Relaxed structures from a DFT study of the aqueous oxidation of the Si-Si bond of Si(OH)3-SiH3 (a cluster model of silicon) by HO2⁻; 6 further explicit waters, multistep oxidation

They can include metastable forms and fragments. Learned potentials proposed many of the starting structures.

The reactants' complex (19 H, 11 O and 2 Si atoms, charge -1, singlet), relaxed in B3LYP-D4 in a continuum of water:
32
pbc="F F F"
O -0.035 2.128 -2.233
Si -0.677 0.727 -1.63
O -1.416 1.201 -0.198
O 0.392 -0.439 -1.401
Si -2.383 0.053 -3.101
O 2.403 -0.413 0.118
O 2.631 0.95 0.528
O 0.445 1.652 1.832
O -0.51 -2.524 0.02
O 2.626 2.452 -1.757
O 1.474 -2.097 2.026
O -0.42 -0.527 3.301
O -2.317 -0.956 1.256
H 0.934 2.282 -2.085
H -1.85 0.471 0.309
H 1.58 -0.365 -0.529
H -3.37 1.135 -3.384
H -1.847 -0.4 -4.417
H -3.152 -1.092 -2.531
H 1.812 1.188 1.068
H 0.169 0.921 2.438
H -0.221 1.61 1.107
H 0.158 -2.583 0.733
H -0.172 -1.779 -0.559
H 2.686 1.947 -0.908
H 2.868 3.362 -1.527
H 1.918 -1.465 1.402
H 2.177 -2.656 2.389
H -1.193 -0.699 2.72
H 0.268 -1.146 2.966
H -1.753 -1.641 0.8
H -3.223 -1.298 1.248

The products' complex (19 H, 11 O and 2 Si atoms, charge -1, singlet), relaxed in B3LYP-D4 in a continuum of water:
32
pbc="F F F"
O 2.085 -0.65 0.038
Si 0.449 -0.727 -0.152
O -0.335 0.546 0.406
O 0.276 -0.956 -1.78
Si -1.296 -2.633 1.574
O -0.085 -2.101 0.602
O -2.905 0.523 -0.219
O 3.466 0.906 -1.87
O -2.393 -1.233 -2.254
O 0.205 1.161 2.906
O 0.963 1.476 -3.086
O 2.747 0.243 2.514
O -0.017 2.849 -0.87
H 2.398 -0.33 0.925
H -3.399 0.146 0.524
H -0.665 -1.112 -2.056
H -1.575 -1.656 2.656
H -2.537 -2.847 0.788
H -0.873 -3.921 2.174
H -1.948 0.554 0.085
H 2.685 1.202 -2.386
H 3.063 0.336 -1.18
H -2.7 -0.636 -1.523
H -2.69 -2.119 -1.995
H -0.311 0.561 3.466
H -0.063 0.931 1.962
H 0.697 0.586 -2.77
H 0.6 2.073 -2.39
H 1.865 0.621 2.765
H 3.352 1 2.493
H -0.906 3.216 -0.986
H -0.153 1.992 -0.363

An intermediate (19 H, 11 O and 2 Si atoms, charge -1, singlet), relaxed in B3LYP-D4 in a continuum of water:
32
pbc="F F F"
O -0.778 1.604 -0.635
Si -1.191 1.625 1.002
O -0.456 3.21 1.144
O -2.737 2.209 1.356
Si 0.306 0.795 2.653
O -1.793 -0.125 1.001
O -3.026 -0.396 0.239
O -0.224 -2.318 0.51
O 1.835 1.802 -1.322
O 0.357 -2.182 -2.254
O -1.735 -0.504 -2.163
O 2.461 -1.962 0.929
O 2.597 -0.841 -1.613
H -1.078 0.833 -1.164
H -0.58 3.618 2.013
H -3.415 1.518 1.295
H 0.122 -0.58 3.2
H 0.289 1.707 3.839
H 1.712 0.842 2.145
H -2.681 -0.526 -0.678
H -0.772 -1.51 0.677
H -0.135 -2.371 -0.464
H 2.299 2.211 -0.577
H 0.882 1.774 -1.044
H 0.525 -2.865 -2.919
H 1.217 -1.694 -2.117
H -2.089 -0.27 -3.033
H -0.997 -1.149 -2.316
H 1.477 -2.074 0.877
H 2.603 -1.295 1.617
H 2.347 0.108 -1.506
H 2.655 -1.192 -0.694
